Relaxed structures: Pm-3m Pd3Sn(111) on R-3 ZnPtF6(01-12)

2 cells of Pd3Sn(111) on 2 of ZnPtF6(01-12), with [10-1] along [01-1-1]; the film is strained by −0.1% and −4.6% in the plane and +2.2% along its normal. The learned potential PET-MAD placed the film on the substrate, for up to three pairs of terminations. DFT then relaxed up to 6 Å on each side of the interface, with the rest of the substrate held and the rest of the film rigid, and the same atoms of each slab alone.

The interface (60 F, 30 Pd, 10 Pt, 10 Sn and 10 Zn atoms), relaxed in r2SCAN+rVV10:
120
Lattice="0 5.3852 0 -9.7692 0 0 0 0 43.2" pbc="T T F"
F -6.603 4.907 6.862
F -1.718 4.907 6.862
F -8.896 0.302 8.034
F -4.011 0.302 8.034
F -8.186 2.999 8.014
F -3.301 2.999 8.014
Pt -7.329 4.661 8.588
Pt -2.444 4.661 8.588
Zn -9.69 1.945 8.772
Zn -4.805 1.945 8.772
F -6.488 0.951 9.141
F -1.604 0.951 9.141
F -5.757 3.636 9.117
F -0.873 3.636 9.117
F -8.093 4.379 10.408
F -3.208 4.379 10.408
F -8.924 1.685 10.559
F -4.04 1.685 10.559
F -6.443 2.418 11.684
F -1.558 2.418 11.684
F -5.683 5.148 11.701
F -0.798 5.148 11.701
Pt -9.762 1.435 12.301
Pt -4.877 1.435 12.301
Zn -7.335 4.13 12.259
Zn -2.45 4.13 12.259
F -8.18 0.464 12.876
F -3.296 0.464 12.876
F -8.972 3.119 12.861
F -4.087 3.119 12.861
F -5.676 1.187 14.053
F -0.791 1.187 14.053
F -6.535 3.893 14.121
F -1.651 3.893 14.121
F -8.124 1.961 15.312
F -3.24 1.961 15.312
F -8.916 4.616 15.297
F -4.031 4.616 15.297
Zn -4.885 0.955 15.889
Zn 0 0.955 15.889
Pt -7.327 3.647 15.889
Pt -2.442 3.647 15.889
F -5.738 2.679 16.48
F -0.853 2.679 16.48
F -6.529 5.334 16.465
F -1.645 5.334 16.465
F -8.978 0.723 17.724
F -4.093 0.723 17.724
F -8.118 3.402 17.657
F -3.234 3.402 17.657
F -6.473 1.446 18.901
F -1.589 1.446 18.901
F -5.682 4.176 18.916
F -0.797 4.176 18.916
Pt -4.894 0.472 19.473
Pt -0.008 0.471 19.476
Zn -7.317 3.16 19.523
Zn -2.432 3.16 19.519
F -8.964 2.137 20.067
F -4.086 2.142 20.06
F -8.214 4.868 20.082
F -3.329 4.871 20.076
F -5.737 0.219 21.207
F -0.838 0.211 21.216
F -1.626 2.911 21.343
F -6.537 2.913 21.366
F -3.252 0.86 22.55
F -8.135 0.836 22.591
F -3.994 3.592 22.603
F -8.876 3.572 22.665
Zn -0.046 5.25 22.979
Zn -4.922 5.261 22.953
Pt -2.396 2.547 23.137
Pt -7.269 2.524 23.169
F -5.691 1.47 23.796
F -0.823 1.484 23.781
F -6.368 4.189 23.838
F -1.512 4.202 23.838
F -8.025 2.143 24.919
F -3.194 2.219 24.868
Sn -5.702 4.516 26.933
Pd -0.825 4.492 26.94
Pd -8.159 0.475 26.965
Pd -3.274 0.474 26.975
Pd -5.716 1.813 26.981
Sn -0.827 1.796 26.961
Pd -8.142 3.184 26.978
Pd -3.286 3.163 27.004
Pd -4.885 0.473 29.284
Pd -0.001 0.456 29.278
Sn -7.326 1.817 29.287
Pd -2.44 1.811 29.284
Pd -9.765 3.155 29.271
Pd -4.888 3.164 29.284
Pd -7.327 4.511 29.261
Sn -2.444 4.506 29.272
Pd -6.493 0.468 31.612
Pd -1.608 0.468 31.612
Pd -8.935 1.814 31.612
Sn -4.051 1.814 31.612
Pd -6.493 3.16 31.612
Pd -1.608 3.16 31.612
Sn -8.935 4.507 31.612
Pd -4.051 4.507 31.612
Pd -8.09 0.473 33.942
Pd -3.206 0.462 33.941
Pd -5.664 1.816 33.942
Pd -8.09 3.155 33.941
Pd -3.205 3.166 33.942
Pd -0.78 4.508 33.942
Sn -0.766 1.814 33.963
Sn -5.65 4.507 33.963
Pd -9.691 0.467 36.235
Pd -4.808 0.468 36.233
Pd -2.357 1.816 36.232
Pd -9.692 3.161 36.233
Pd -4.807 3.16 36.235
Pd -7.242 4.508 36.232
Sn -7.253 1.817 36.382
Sn -2.368 4.509 36.382

The strained slab of Pm-3m Pd3Sn(111) alone (30 Pd and 10 Sn atoms), relaxed in r2SCAN+rVV10:
40
Lattice="0 5.3852 0 -9.7692 0 0 0 0 23.04" pbc="T T F"
Sn -0.844 1.81 6.815
Sn -5.728 4.502 6.815
Pd -8.173 0.46 6.863
Pd -3.289 0.465 6.864
Pd -5.727 1.81 6.869
Pd -8.174 3.157 6.864
Pd -3.288 3.153 6.863
Pd -0.843 4.503 6.869
Pd -4.887 0.464 9.181
Pd -0.002 0.464 9.181
Sn -7.329 1.81 9.171
Pd -2.443 1.809 9.179
Pd -4.886 3.157 9.181
Pd -0.002 3.156 9.181
Pd -7.328 4.502 9.179
Sn -2.444 4.502 9.171
Pd -6.492 0.464 11.518
Pd -1.607 0.464 11.518
Pd -8.934 1.81 11.518
Sn -4.05 1.81 11.518
Pd -6.492 3.156 11.518
Pd -1.607 3.156 11.518
Sn -8.934 4.502 11.518
Pd -4.05 4.502 11.518
Pd -8.089 0.469 13.848
Pd -3.205 0.458 13.846
Pd -5.663 1.811 13.848
Pd -8.09 3.15 13.846
Pd -3.204 3.162 13.848
Pd -0.779 4.504 13.848
Sn -0.765 1.81 13.868
Sn -5.649 4.503 13.868
Pd -9.69 0.463 16.141
Pd -4.807 0.464 16.138
Pd -2.356 1.811 16.137
Pd -9.691 3.156 16.138
Pd -4.806 3.155 16.141
Pd -7.241 4.504 16.137
Sn -7.252 1.812 16.288
Sn -2.368 4.505 16.288
